Relaxed point defects in CdCuAlTe3 (I-42d)

Each is one defect in a periodic cell, named by the atoms that it adds and removes. Nearby atoms may have rearranged, and its site needn't be the most stable one. Unless it was free, the lattice is the bulk crystal's, which may come from another functional.

Te in place of one Cu atom (Al16Cd16Cu15Te49, charge +3), relaxed in r2SCAN+rVV10:
96
Lattice="0 12.2996 0 12.2996 6.1498 0 3.0749 -3.0749 -18.637" pbc="T T T"
Cd 6.163 -0.021 -18.635
Te 4.589 1.539 -16.917
Te 10.762 1.54 -16.871
Te 7.737 4.644 -16.917
Te 13.918 4.681 -16.901
Te 4.614 7.707 -16.904
Te 10.757 7.681 -16.919
Te 7.759 10.794 -16.899
Te 13.872 10.847 -16.869
Al 6.187 3.063 -15.515
Al 12.284 3.193 -15.531
Cu 3.176 6.144 -15.474
Cu 9.247 6.161 -15.502
Al 12.309 9.241 -15.495
Al 6.174 9.265 -15.473
Cu 9.248 12.312 -15.45
Cu 3.147 0.018 -15.443
Te 13.769 13.667 -14.102
Te 7.78 1.556 -14.032
Te 4.604 4.572 -14.019
Te 10.689 4.636 -14.012
Te 7.768 7.682 -14.047
Te 13.903 7.71 -14.041
Te 10.669 10.727 -14.018
Te 4.625 10.804 -14.035
Al 6.164 0.027 -12.608
Cu 9.286 3.023 -12.587
Cu 3.09 3.054 -12.584
Al 6.314 6.011 -12.623
Al 12.17 6.324 -12.628
Cu 9.127 9.255 -12.573
Al 12.242 12.169 -12.486
Te 2.554 8.81 -11.776
Te 4.602 1.572 -11.146
Te 7.83 4.5 -11.102
Te 10.636 7.81 -11.108
Te 13.899 10.682 -11.111
Te 7.704 10.803 -11.131
Te 10.739 13.813 -11.11
Te 4.976 7.335 -10.81
Te 13.39 4.972 -10.735
Cd 3.187 0.11 -9.274
Cd 6.151 3.081 -9.346
Cd 3.038 6.023 -9.253
Cd 9.238 6.145 -9.334
Cd 12.296 9.221 -9.328
Cd 6.291 9.32 -9.262
Cd 9.221 12.297 -9.32
Cd 12.099 15.264 -9.156
Te 10.798 10.807 -7.55
Te 7.647 13.801 -7.559
Te 1.509 1.521 -7.535
Te 4.665 4.591 -7.494
Te 10.708 4.668 -7.46
Te 1.531 7.641 -7.539
Te 7.704 7.651 -7.52
Te 4.638 10.782 -7.546
Al 3.071 3.061 -6.082
Al 9.158 3.073 -6.09
Cu 6.153 6.165 -6.101
Cu 12.295 6.171 -6.097
Al 3.076 9.219 -6.11
Al 9.254 9.239 -6.105
Cu 6.146 12.304 -6.112
Cu 12.297 12.31 -6.1
Te 4.625 7.638 -4.65
Te 1.535 10.825 -4.669
Te 7.693 10.828 -4.66
Te 10.752 13.793 -4.667
Te 4.61 1.457 -4.64
Te 1.538 4.686 -4.645
Te 7.655 4.675 -4.621
Te 10.784 7.654 -4.635
Al 6.131 3.066 -3.188
Cu 3.083 6.167 -3.213
Cu 9.231 6.168 -3.223
Al 6.17 9.232 -3.198
Al 12.318 9.244 -3.179
Cu 3.073 12.276 -3.212
Cu 9.233 12.316 -3.223
Al 12.291 15.386 -3.219
Te 1.578 1.509 -1.779
Te 4.573 4.638 -1.773
Te 1.56 7.677 -1.799
Te 7.721 7.659 -1.774
Te 4.594 10.785 -1.781
Te 10.75 10.824 -1.777
Te 7.72 13.812 -1.783
Te 10.738 16.959 -1.792
Cd 0.008 -0.001 -0.04
Cd 6.151 6.136 -0.038
Cd 3.073 9.224 -0.022
Cd 9.242 9.239 -0.038
Cd 6.154 12.296 -0.044
Cd 12.3 12.349 -0.02
Cd 9.221 15.394 -0.04

Te in place of one Cu atom (Al16Cd16Cu15Te49, charge +1), relaxed in r2SCAN+rVV10:
96
Lattice="0 12.2996 0 12.2996 6.1498 0 3.0749 -3.0749 -18.637" pbc="T T T"
Te 13.836 10.703 -16.955
Te 4.579 1.512 -16.872
Te 10.706 1.545 -16.885
Te 7.694 4.637 -16.882
Te 13.859 4.632 -16.88
Te 4.563 7.674 -16.876
Te 10.72 7.653 -16.889
Te 7.754 10.759 -16.921
Cu 3.086 6.029 -15.56
Cu 2.962 0.087 -15.456
Al 6.146 3.077 -15.454
Al 12.219 3.16 -15.473
Cu 9.208 6.151 -15.452
Al 6.197 9.197 -15.5
Al 12.265 9.221 -15.467
Cu 9.216 12.297 -15.467
Te 13.685 13.611 -14.205
Te 4.714 10.987 -14.141
Te 7.765 1.551 -14.012
Te 4.56 4.61 -13.989
Te 10.681 4.659 -13.97
Te 7.749 7.684 -13.986
Te 13.829 7.732 -13.953
Te 10.663 10.752 -14.001
Te 3.775 8.578 -12.769
Cu 9.323 2.996 -12.568
Cu 3.085 3.077 -12.545
Al 6.297 6.003 -12.548
Al 12.192 6.255 -12.461
Cu 9.17 9.255 -12.544
Al 12.227 12.22 -12.467
Al 6.198 0.14 -12.437
Te 13.756 4.686 -11.16
Te 7.842 4.451 -11.094
Te 13.882 10.736 -11.089
Te 7.704 10.791 -11.087
Te 10.774 13.839 -11.054
Te 4.554 1.598 -11.045
Te 10.639 7.804 -11.04
Te 5.103 7.298 -10.596
Cd 2.952 0.006 -9.364
Cd 6.157 3.105 -9.295
Cd 9.19 6.15 -9.317
Cd 12.288 9.245 -9.287
Cd 9.229 12.333 -9.281
Cd 12.29 15.495 -9.341
Cd 2.923 6.082 -9.18
Cd 6.3 9.463 -9.091
Te 1.499 1.528 -7.53
Te 4.617 4.629 -7.509
Te 10.748 4.67 -7.536
Te 1.463 7.739 -7.544
Te 7.705 7.67 -7.487
Te 10.772 10.81 -7.528
Te 4.537 10.88 -7.53
Te 7.653 13.823 -7.53
Al 3.065 3.064 -6.086
Cu 6.137 6.163 -6.097
Cu 12.288 6.157 -6.101
Al 3.062 9.24 -6.095
Al 9.253 9.237 -6.069
Cu 6.13 12.321 -6.095
Cu 12.295 12.326 -6.105
Al 9.214 15.388 -6.107
Te 1.526 4.681 -4.662
Te 7.67 4.677 -4.654
Te 4.601 7.643 -4.66
Te 7.666 10.826 -4.662
Te 10.753 13.795 -4.656
Te 4.603 1.487 -4.629
Te 10.772 7.628 -4.636
Te 1.513 10.824 -4.646
Al 6.135 3.092 -3.185
Cu 3.06 6.164 -3.221
Cu 9.207 6.158 -3.213
Al 6.138 9.232 -3.196
Al 12.303 9.23 -3.199
Cu 3.054 12.302 -3.208
Cu 9.208 12.314 -3.231
Al 12.279 15.381 -3.186
Te 1.551 1.518 -1.765
Te 4.564 4.652 -1.769
Te 1.546 7.664 -1.772
Te 7.692 7.662 -1.771
Te 4.576 10.793 -1.775
Te 10.718 10.783 -1.803
Te 7.709 13.828 -1.781
Te 10.722 16.953 -1.766
Cd 12.304 12.246 -0.061
Cd 6.179 12.281 -0.05
Cd 3.082 3.062 -0.007
Cd 6.119 6.165 -0.022
Cd 12.293 6.151 -0.024
Cd 3.059 9.232 -0.015
Cd 9.218 9.231 -0.024
Cd 9.208 15.392 -0.007

Te in place of one Al atom (Al15Cd16Cu16Te49, charge +1), relaxed in r2SCAN+rVV10:
96
Lattice="0 12.2996 0 12.2996 6.1498 0 3.0749 -3.0749 -18.637" pbc="T T T"
Cd 6.148 0 -18.586
Cd 9.229 3.083 -18.617
Cd 6.149 6.151 -18.621
Cd 12.315 6.156 -18.606
Cd 12.28 12.289 -18.603
Cd 15.37 15.365 -18.621
Te 4.569 1.533 -16.865
Te 10.725 1.522 -16.861
Te 7.717 4.634 -16.868
Te 13.872 4.621 -16.862
Te 4.582 7.667 -16.868
Te 10.727 7.667 -16.87
Te 7.725 10.767 -16.863
Te 13.871 10.778 -16.868
Cu 3.077 -0.005 -15.432
Al 6.145 3.082 -15.445
Al 12.298 3.073 -15.438
Cu 9.224 6.15 -15.427
Cu 3.071 6.154 -15.43
Al 6.15 9.22 -15.44
Al 12.302 9.218 -15.45
Cu 9.222 12.298 -15.428
Te 7.733 1.535 -13.999
Te 4.563 4.628 -13.99
Te 10.709 4.614 -13.985
Te 7.74 7.682 -13.984
Te 13.884 7.67 -13.996
Te 4.558 10.76 -13.985
Te 10.715 10.76 -13.997
Te 13.891 13.836 -13.982
Cu 3.074 3.073 -12.588
Cu 9.203 3.083 -12.566
Cu 9.246 9.21 -12.565
Al 6.152 -0.001 -12.535
Al 12.297 6.146 -12.523
Al 6.152 6.153 -12.519
Cu 3.076 9.223 -12.547
Al 12.297 12.296 -12.533
Te 4.594 1.588 -11.133
Te 7.717 4.594 -11.095
Te 13.874 4.589 -11.093
Te 4.576 7.71 -11.09
Te 10.731 7.699 -11.093
Te 7.747 10.745 -11.134
Te 13.851 10.703 -11.129
Te 10.704 13.853 -11.133
Cd 3.054 0.066 -9.385
Cd 3.101 6.076 -9.389
Cd 6.208 9.206 -9.386
Cd 9.224 12.299 -9.351
Cd 12.242 15.395 -9.388
Cd 6.144 3.085 -9.341
Cd 9.226 6.145 -9.331
Cd 12.298 9.21 -9.337
Te 4.879 11.043 -7.717
Te 13.57 13.551 -7.721
Te 10.806 4.662 -7.556
Te 7.649 7.638 -7.56
Te 10.725 10.739 -7.58
Te 7.724 13.862 -7.579
Te 1.521 1.514 -7.548
Te 4.633 4.638 -7.547
Te 3.064 9.219 -6.228
Al 3.075 3.079 -6.121
Cu 6.195 6.098 -6.1
Cu 12.254 6.213 -6.099
Al 9.179 9.211 -6.122
Cu 12.203 12.18 -6.073
Cu 6.244 12.422 -6.074
Al 9.271 15.39 -6.121
Te 7.681 10.823 -4.653
Te 10.772 13.781 -4.652
Te 4.621 1.509 -4.644
Te 1.532 4.649 -4.642
Te 7.725 4.647 -4.644
Te 10.724 7.66 -4.638
Te 4.761 7.444 -4.503
Te 1.39 11.015 -4.502
Al 6.171 3.076 -3.175
Cu 3.067 6.095 -3.16
Cu 9.224 6.152 -3.194
Al 12.281 9.231 -3.173
Cu 9.225 12.305 -3.21
Cu 3.091 12.36 -3.161
Al 6.192 9.237 -3.146
Al 12.261 15.371 -3.145
Te 1.565 7.667 -1.772
Te 4.587 10.785 -1.769
Te 10.732 10.8 -1.757
Te 7.713 13.802 -1.757
Te 1.542 1.534 -1.733
Te 4.61 4.613 -1.73
Te 7.73 7.656 -1.736
Te 10.713 16.943 -1.735
Cd 6.15 12.295 0.002
Cd 12.299 12.307 -0.002

Cu in place of one Te atom (Al16Cd16Cu17Te47, charge -3), relaxed in r2SCAN+rVV10:
96
Lattice="0 12.2996 0 12.2996 6.1498 0 3.0749 -3.0749 -18.637" pbc="T T T"
Cd 3.187 2.945 -18.569
Cd 12.11 6.277 -18.597
Cd 6.596 -1.007 -18.346
Cd 9.32 10.66 -17.719
Te 4.792 1.318 -16.997
Te 10.938 1.696 -17.004
Te 10.507 7.919 -16.981
Te 7.696 4.646 -16.908
Te 13.894 4.793 -16.94
Te 13.88 10.73 -16.898
Te 4.598 7.741 -16.837
Cu 7.596 11.215 -15.943
Cu 9.669 12.299 -15.653
Al 6.145 3.006 -15.55
Al 12.409 3.2 -15.488
Cu 3.094 6.144 -15.485
Cu 9.214 6.232 -15.491
Al 12.24 9.195 -15.491
Al 6.18 9.497 -15.474
Cu 3.144 0.086 -15.447
Te 7.775 1.332 -14.212
Te 4.564 4.549 -14.033
Te 10.69 4.636 -14.049
Te 7.657 7.663 -13.996
Te 13.859 7.694 -14.009
Te 13.878 13.814 -14.01
Te 4.348 10.722 -13.883
Te 10.756 10.759 -13.934
Cu 9.2 2.961 -12.708
Al 6.109 12.217 -12.656
Cu 3.076 3.047 -12.552
Al 6.163 6.086 -12.564
Cu 9.174 9.185 -12.584
Al 12.262 6.153 -12.55
Al 12.346 12.258 -12.497
Cu 2.937 9.165 -12.441
Te 7.714 4.467 -11.152
Te 4.612 1.52 -11.135
Te 4.562 7.64 -11.106
Te 10.695 7.704 -11.099
Te 7.679 10.727 -11.134
Te 10.715 13.836 -11.135
Te 13.758 4.591 -11.033
Te 13.909 10.708 -11.038
Cd 3.068 0.007 -9.357
Cd 9.175 6.086 -9.384
Cd 6.099 9.216 -9.374
Cd 9.183 12.295 -9.367
Cd 6.122 3.045 -9.323
Cd 3.096 6.133 -9.274
Cd 12.27 9.206 -9.319
Cd 12.2 15.349 -9.291
Te 1.511 1.498 -7.55
Te 7.626 7.637 -7.61
Te 1.486 7.651 -7.555
Te 4.602 10.782 -7.571
Te 10.728 10.788 -7.573
Te 4.63 4.611 -7.516
Te 10.722 4.645 -7.527
Te 7.66 13.795 -7.543
Al 3.049 3.063 -6.075
Cu 12.283 6.143 -6.091
Cu 6.132 6.168 -6.089
Al 3.052 9.215 -6.112
Al 9.151 9.217 -6.144
Cu 6.117 12.298 -6.099
Cu 12.25 12.295 -6.104
Al 9.18 15.376 -6.077
Te 1.494 4.671 -4.65
Te 10.702 7.646 -4.699
Te 7.645 10.801 -4.652
Te 4.596 1.484 -4.635
Te 7.647 4.669 -4.63
Te 4.584 7.643 -4.636
Te 1.544 10.815 -4.644
Te 10.732 13.79 -4.63
Cu 3.077 6.124 -3.168
Cu 9.188 6.179 -3.205
Al 12.24 9.208 -3.186
Cu 9.178 12.299 -3.177
Al 12.309 15.372 -3.167
Al 6.104 3.108 -3.11
Al 6.033 9.301 -3.111
Cu 3.107 12.24 -3.134
Te 1.545 1.562 -1.82
Te 7.642 7.681 -1.77
Te 10.764 16.979 -1.786
Te 4.432 4.502 -1.69
Te 1.566 7.678 -1.722
Te 10.718 10.803 -1.742
Te 7.588 13.747 -1.716
Te 4.771 10.993 -1.602
Cd 6.024 6.095 -0.082
Cd 9.271 15.307 -0.104
Cd 0.054 0.058 -0.006
Cd 3.117 9.392 -0.048

Cu in place of one Te atom (Al16Cd16Cu17Te47, charge -2, atomic moments summing to 0.5 μB), relaxed in r2SCAN+rVV10:
96
Lattice="0 12.2996 0 12.2996 6.1498 0 3.0749 -3.0749 -18.637" pbc="T T T"
Cd 3.089 -3.045 -18.634
Cd 3.146 2.995 -18.612
Cd 12.112 6.28 -18.597
Cd 6.528 -0.605 -18.305
Cd 9.27 10.632 -17.772
Te 4.708 1.376 -16.968
Te 10.951 1.689 -17.019
Te 10.498 7.922 -16.989
Te 7.696 4.644 -16.902
Te 13.878 4.782 -16.94
Te 4.574 7.712 -16.852
Te 13.873 10.73 -16.888
Cu 7.553 11.222 -15.984
Cu 9.64 12.302 -15.699
Al 6.147 3.019 -15.538
Al 12.403 3.191 -15.477
Cu 3.082 6.131 -15.467
Cu 9.205 6.246 -15.488
Al 12.242 9.175 -15.496
Al 6.111 9.49 -15.512
Cu 3.124 0.049 -15.427
Te 7.744 1.29 -14.229
Te 10.676 4.632 -14.057
Te 4.563 4.549 -14.023
Te 7.64 7.701 -14.028
Te 13.849 7.677 -14.005
Te 10.722 10.749 -13.982
Te 13.877 13.815 -14.002
Te 4.345 10.71 -13.865
Cu 9.205 2.935 -12.724
Cu 3.065 3.043 -12.555
Al 6.16 6.11 -12.572
Cu 9.16 9.194 -12.589
Al 6.087 12.213 -12.613
Al 12.249 6.14 -12.54
Al 12.308 12.269 -12.526
Cu 2.942 9.152 -12.417
Te 7.723 4.473 -11.187
Te 4.599 1.53 -11.122
Te 4.567 7.635 -11.086
Te 10.682 7.705 -11.107
Te 7.677 10.724 -11.118
Te 13.873 10.713 -11.076
Te 10.705 13.833 -11.13
Te 13.757 4.586 -11.029
Cd 9.181 6.075 -9.386
Cd 3.076 -0.011 -9.346
Cd 6.137 3.063 -9.336
Cd 3.063 6.118 -9.291
Cd 6.12 9.197 -9.349
Cd 12.269 9.199 -9.326
Cd 9.188 12.285 -9.35
Cd 12.206 15.342 -9.285
Te 1.52 1.499 -7.559
Te 7.662 7.631 -7.585
Te 4.615 10.768 -7.563
Te 10.748 10.784 -7.562
Te 7.659 13.801 -7.551
Te 4.63 4.621 -7.532
Te 10.734 4.646 -7.524
Te 1.486 7.642 -7.546
Al 3.067 3.059 -6.09
Cu 12.302 6.142 -6.093
Cu 6.134 6.168 -6.094
Al 3.059 9.205 -6.111
Al 9.194 9.211 -6.118
Cu 6.126 12.295 -6.105
Cu 12.261 12.288 -6.086
Al 9.189 15.372 -6.085
Te 10.761 7.642 -4.659
Te 7.654 10.797 -4.656
Te 4.605 1.477 -4.638
Te 1.514 4.658 -4.642
Te 7.655 4.668 -4.636
Te 4.594 7.637 -4.625
Te 1.557 10.813 -4.642
Te 10.733 13.783 -4.625
Cu 3.077 6.117 -3.166
Cu 9.198 6.179 -3.213
Cu 9.184 12.283 -3.182
Al 12.317 15.367 -3.18
Al 6.13 3.087 -3.13
Al 12.313 9.197 -3.136
Al 6.051 9.299 -3.112
Cu 3.13 12.226 -3.134
Te 7.663 7.684 -1.774
Te 10.764 16.97 -1.8
Te 1.614 1.519 -1.738
Te 4.483 4.522 -1.692
Te 1.577 7.679 -1.73
Te 10.731 10.782 -1.746
Te 7.598 13.735 -1.712
Te 4.779 10.979 -1.594
Cd 6.06 6.128 -0.066
Cd 9.288 15.3 -0.114
Cd 3.121 9.379 -0.05

Cu in place of one Al atom (Al15Cd16Cu17Te48, charge -2), relaxed in r2SCAN+rVV10:
96
Lattice="0 12.2996 0 12.2996 6.1498 0 3.0749 -3.0749 -18.637" pbc="T T T"
Te 4.577 1.531 -16.877
Te 10.728 1.523 -16.868
Te 7.713 4.631 -16.887
Te 13.872 4.621 -16.87
Te 4.584 7.67 -16.88
Te 10.734 7.67 -16.878
Te 7.718 10.767 -16.875
Te 13.864 10.776 -16.877
Cu 3.08 -0.001 -15.429
Al 6.148 3.083 -15.45
Al 12.3 3.073 -15.437
Cu 9.223 6.147 -15.434
Cu 3.07 6.155 -15.43
Al 6.146 9.222 -15.44
Al 12.302 9.22 -15.445
Cu 9.219 12.296 -15.429
Te 7.733 1.539 -13.989
Te 4.565 4.622 -13.982
Te 10.711 4.617 -13.977
Te 7.736 7.679 -13.981
Te 13.885 7.679 -13.982
Te 4.559 10.761 -13.972
Te 10.713 10.758 -13.985
Te 13.888 13.837 -13.972
Al 6.152 0.003 -12.503
Cu 3.077 3.075 -12.549
Cu 9.215 3.078 -12.538
Al 12.311 6.137 -12.489
Al 6.139 6.16 -12.489
Cu 3.077 9.22 -12.506
Cu 9.233 9.213 -12.537
Al 12.294 12.296 -12.502
Te 4.577 1.558 -11.096
Te 7.711 4.594 -11.08
Te 13.866 4.597 -11.059
Te 4.587 7.698 -11.054
Te 10.737 7.701 -11.08
Te 7.719 10.734 -11.1
Te 13.871 10.74 -11.099
Te 10.729 13.863 -11.096
Cd 3.164 -0.054 -9.261
Cd 6.131 3.072 -9.301
Cd 9.226 6.146 -9.289
Cd 2.985 6.199 -9.262
Cd 12.317 9.226 -9.303
Cd 6.094 9.313 -9.264
Cd 9.224 12.297 -9.32
Cd 12.354 15.287 -9.263
Te 1.526 1.497 -7.557
Te 10.809 4.647 -7.557
Te 4.627 4.655 -7.554
Te 7.646 7.654 -7.563
Te 10.764 10.78 -7.552
Te 7.686 13.821 -7.552
Te 1.557 7.698 -7.489
Te 4.593 10.749 -7.489
Cu 6.131 12.289 -6.165
Cu 12.314 12.315 -6.165
Al 3.075 3.077 -6.133
Cu 12.321 6.141 -6.06
Cu 6.134 6.167 -6.063
Cu 3.073 9.224 -6.084
Al 9.19 9.223 -6.129
Al 9.259 15.38 -6.127
Te 4.612 1.476 -4.668
Te 1.538 4.676 -4.668
Te 7.7 4.657 -4.666
Te 10.751 7.647 -4.668
Te 4.581 7.657 -4.698
Te 1.572 10.794 -4.699
Te 7.662 10.814 -4.664
Te 10.787 13.787 -4.663
Al 6.107 9.156 -3.254
Al 12.346 15.445 -3.255
Al 6.146 3.071 -3.218
Cu 3.112 6.168 -3.24
Cu 9.227 6.151 -3.214
Al 12.302 9.233 -3.218
Cu 3.035 12.289 -3.242
Cu 9.224 12.302 -3.245
Te 1.553 1.52 -1.77
Te 4.594 4.632 -1.769
Te 1.559 7.668 -1.798
Te 7.719 7.666 -1.764
Te 4.589 10.784 -1.801
Te 10.743 10.799 -1.775
Te 7.702 13.801 -1.775
Te 10.733 16.931 -1.764
Cd 3.073 3.075 -0.008
Cd 12.294 6.145 -0.028
Cd 0.014 6.174 -0.034
Cd 6.156 6.151 -0.028
Cd 3.072 9.229 -0.043
Cd 9.236 9.221 -0.012
Cd 6.132 12.273 -0.033
Cd 9.214 15.375 -0.012

Cu in place of one Al atom (Al15Cd16Cu17Te48, charge -1, atomic moments summing to 0.8 μB), relaxed in r2SCAN+rVV10:
96
Lattice="0 12.2996 0 12.2996 6.1498 0 3.0749 -3.0749 -18.637" pbc="T T T"
Cd 6.149 0 -18.634
Te 4.576 1.527 -16.875
Te 10.73 1.521 -16.873
Te 7.715 4.632 -16.886
Te 13.869 4.626 -16.872
Te 4.582 7.669 -16.88
Te 10.733 7.669 -16.877
Te 7.72 10.769 -16.874
Te 13.866 10.776 -16.873
Cu 3.076 0 -15.426
Al 6.149 3.082 -15.45
Al 12.299 3.073 -15.438
Cu 9.223 6.148 -15.432
Cu 3.071 6.155 -15.429
Al 6.144 9.223 -15.44
Al 12.3 9.219 -15.445
Cu 9.222 12.298 -15.43
Te 7.737 1.54 -13.989
Te 4.564 4.621 -13.981
Te 10.711 4.617 -13.978
Te 7.736 7.681 -13.981
Te 13.885 7.68 -13.98
Te 4.558 10.762 -13.972
Te 10.71 10.759 -13.985
Te 13.888 13.837 -13.973
Al 6.154 0.005 -12.509
Cu 3.077 3.076 -12.549
Cu 9.218 3.079 -12.54
Al 12.309 6.137 -12.493
Al 6.14 6.16 -12.495
Cu 3.076 9.221 -12.511
Cu 9.232 9.213 -12.539
Al 12.294 12.294 -12.508
Te 4.579 1.561 -11.095
Te 7.713 4.594 -11.082
Te 13.869 4.595 -11.06
Te 4.583 7.702 -11.057
Te 10.736 7.703 -11.08
Te 7.722 10.736 -11.101
Te 13.871 10.739 -11.096
Te 10.727 13.86 -11.097
Cd 3.166 -0.055 -9.28
Cd 6.132 3.079 -9.312
Cd 9.225 6.147 -9.304
Cd 2.984 6.204 -9.281
Cd 12.317 9.221 -9.312
Cd 6.098 9.312 -9.288
Cd 9.226 12.297 -9.325
Cd 12.349 15.29 -9.287
Te 1.534 1.487 -7.559
Te 10.811 4.646 -7.56
Te 4.617 4.664 -7.558
Te 7.64 7.655 -7.564
Te 10.772 10.779 -7.556
Te 7.68 13.821 -7.557
Te 1.539 7.692 -7.486
Te 4.61 10.756 -7.486
Cu 6.142 12.288 -6.153
Cu 12.305 12.315 -6.153
Al 3.076 3.077 -6.135
Cu 12.337 6.125 -6.069
Cu 6.117 6.179 -6.07
Cu 3.076 9.222 -6.118
Al 9.207 9.212 -6.139
Al 9.242 15.39 -6.139
Te 4.611 1.473 -4.667
Te 1.538 4.677 -4.667
Te 7.682 4.677 -4.663
Te 10.769 7.624 -4.665
Te 4.563 7.671 -4.677
Te 1.588 10.776 -4.682
Te 7.685 10.811 -4.665
Te 10.767 13.793 -4.667
Al 6.142 3.071 -3.214
Cu 3.108 6.166 -3.226
Cu 9.227 6.151 -3.211
Al 6.12 9.179 -3.24
Al 12.307 9.231 -3.214
Cu 3.036 12.288 -3.229
Cu 9.226 12.304 -3.232
Al 12.333 15.42 -3.239
Te 1.555 1.516 -1.769
Te 4.593 4.634 -1.767
Te 1.553 7.661 -1.785
Te 7.717 7.665 -1.77
Te 4.593 10.787 -1.791
Te 10.743 10.793 -1.776
Te 7.703 13.807 -1.776
Te 10.735 16.933 -1.769
Cd 12.292 6.146 -0.018
Cd 0.005 6.163 -0.021
Cd 6.157 6.153 -0.02
Cd 3.072 9.229 -0.031
Cd 9.232 9.224 -0.006
Cd 6.14 12.282 -0.022
Cd 9.219 15.372 -0.006

Cd in place of one Te atom (Al16Cd17Cu16Te47, charge -2), relaxed in r2SCAN+rVV10:
96
Lattice="0 12.2996 0 12.2996 6.1498 0 3.0749 -3.0749 -18.637" pbc="T T T"
Cd 3.228 2.869 -18.56
Cd 15.366 3.136 -18.62
Cd 6.108 6.214 -18.606
Cd 12.076 6.335 -18.55
Te 4.885 1.261 -16.963
Te 10.398 7.972 -16.974
Te 10.852 1.595 -16.912
Te 7.709 4.636 -16.88
Te 13.847 4.798 -16.929
Te 13.876 10.638 -16.908
Te 4.424 7.606 -16.848
Cd 7.905 10.877 -16.227
Cu 3.158 0.045 -15.453
Al 6.182 3.012 -15.477
Al 12.368 3.165 -15.484
Cu 9.194 6.242 -15.463
Al 12.172 9.225 -15.481
Al 6.066 9.258 -15.517
Cu 2.977 6.051 -15.421
Cu 9.491 12.53 -15.317
Te 13.847 7.699 -14.054
Te 4.553 4.546 -14.009
Te 10.692 4.659 -14.034
Te 13.863 13.821 -13.987
Te 7.779 1.567 -13.929
Te 7.633 7.638 -13.948
Te 4.445 10.739 -13.898
Te 10.736 10.815 -13.911
Al 6.122 -0.026 -12.563
Cu 3.051 3.035 -12.562
Al 12.285 6.166 -12.554
Cu 9.172 9.21 -12.587
Cu 9.26 3.134 -12.52
Al 6.136 6.082 -12.504
Cu 2.99 9.188 -12.476
Al 12.35 12.271 -12.451
Te 4.577 1.543 -11.097
Te 13.796 4.602 -11.066
Te 4.557 7.667 -11.087
Te 10.719 7.73 -11.116
Te 7.701 10.744 -11.107
Te 10.74 13.865 -11.081
Te 7.703 4.567 -11.026
Te 13.934 10.709 -11.025
Cd 6.115 9.232 -9.362
Cd 3.054 0.003 -9.334
Cd 6.124 3.042 -9.292
Cd 3.112 6.136 -9.267
Cd 9.22 6.182 -9.336
Cd 12.294 9.212 -9.316
Cd 9.204 12.312 -9.342
Cd 12.261 15.378 -9.29
Te 1.516 7.661 -7.551
Te 7.642 7.679 -7.578
Te 4.616 10.797 -7.558
Te 10.759 10.795 -7.563
Te 1.511 1.501 -7.531
Te 4.633 4.614 -7.498
Te 10.755 4.664 -7.543
Te 7.667 13.795 -7.522
Al 3.055 3.064 -6.073
Cu 12.283 6.15 -6.085
Cu 6.148 6.174 -6.106
Al 3.062 9.233 -6.116
Al 9.189 9.235 -6.129
Cu 6.12 12.303 -6.081
Cu 12.287 12.299 -6.116
Al 9.218 15.388 -6.11
Te 7.696 4.699 -4.673
Te 4.599 7.643 -4.662
Te 10.726 7.649 -4.675
Te 10.767 13.796 -4.664
Te 4.603 1.489 -4.616
Te 1.496 4.662 -4.644
Te 1.527 10.808 -4.645
Te 7.663 10.809 -4.644
Al 6.169 3.129 -3.192
Cu 3.039 6.172 -3.222
Cu 9.218 6.172 -3.194
Al 6.112 9.232 -3.153
Al 12.247 9.214 -3.17
Cu 3.055 12.273 -3.165
Cu 9.25 12.28 -3.23
Al 12.296 15.369 -3.16
Te 1.527 1.543 -1.783
Te 4.555 4.646 -1.797
Te 7.732 13.821 -1.831
Te 10.743 16.954 -1.759
Te 1.537 7.642 -1.726
Te 7.698 7.68 -1.742
Te 4.624 10.821 -1.707
Te 10.72 10.794 -1.724
Cd 5.668 12.995 -0.072
Cd 3.598 2.546 -0.026
Cd 6.111 6.117 -0.012
Cd 9.264 15.312 -0.007
